Relaxed point defects in KSbO2 (C2/c)

Each is one defect in a periodic cell, named by the atoms that it adds and removes. Nearby atoms may have rearranged, and its site needn't be the most stable one. Unless it was free, the lattice is the bulk crystal's, which may come from another functional.

O in place of one K atom (K11O25Sb12, charge +2, atomic moments summing to 0.7 μB), loosely relaxed in r2SCAN+rVV10:
48
Lattice="3.1976 -8.0173 -4.5876 -3.1976 -8.0173 4.5876 -8.5796 -4.0086 -4.6285" pbc="T T T"
K -7.645 -8.813 -5.912
O -6.122 -11.29 -5.839
K -0.121 -9.175 -5.835
K -3.925 -13.154 -5.722
Sb -3.882 -8.729 -5.719
O -1.535 -11.652 -5.582
O -5.393 -7.532 -5.559
Sb -7.533 -12.486 -5.333
O -6.344 -13.84 -4.439
Sb -5.791 -15.592 -3.767
O -3.99 -16.275 -3.72
O -3.842 -8.242 -3.603
O -7.896 -4.504 -3.62
O -7.784 -11.861 -3.474
Sb -1.586 -11.265 -3.48
K -5.275 -10.786 -3.417
Sb 2.285 -7.429 -3.432
Sb -5.469 -7.109 -3.422
K -1.478 -7.028 -3.352
O -7.208 -16.794 -3.329
O -3.122 -12.521 -3.255
O -6.942 -8.459 -3.287
O -3.169 -4.467 -3.316
O 1.035 -8.91 -2.683
O -5.718 -15.331 -1.753
O -9.638 -11.55 -1.365
K -7.186 -13.078 -1.268
O -1.666 -11.552 -1.348
O -5.566 -7.581 -1.314
O -1.687 -3.638 -1.338
Sb -6.981 -8.959 -1.237
Sb -3.206 -4.897 -1.173
K 0.427 -13.214 -1.086
Sb -3.189 -12.757 -1.144
K -3.102 -9.117 -1.084
O -8.811 -8.113 -1.098
O -4.746 -11.608 -1.006
O -0.975 -15.953 -0.92
O -0.758 -7.788 -0.845
O -3.362 -12.615 0.92
O -3.272 -4.476 0.983
Sb -4.826 -11.279 1.146
K -8.777 -11.139 1.086
K -0.825 -3.123 1.146
K -4.837 -6.982 1.165
Sb -1.035 -7.028 1.223
O -2.514 -8.342 1.335
Sb -2.469 -8.951 3.35
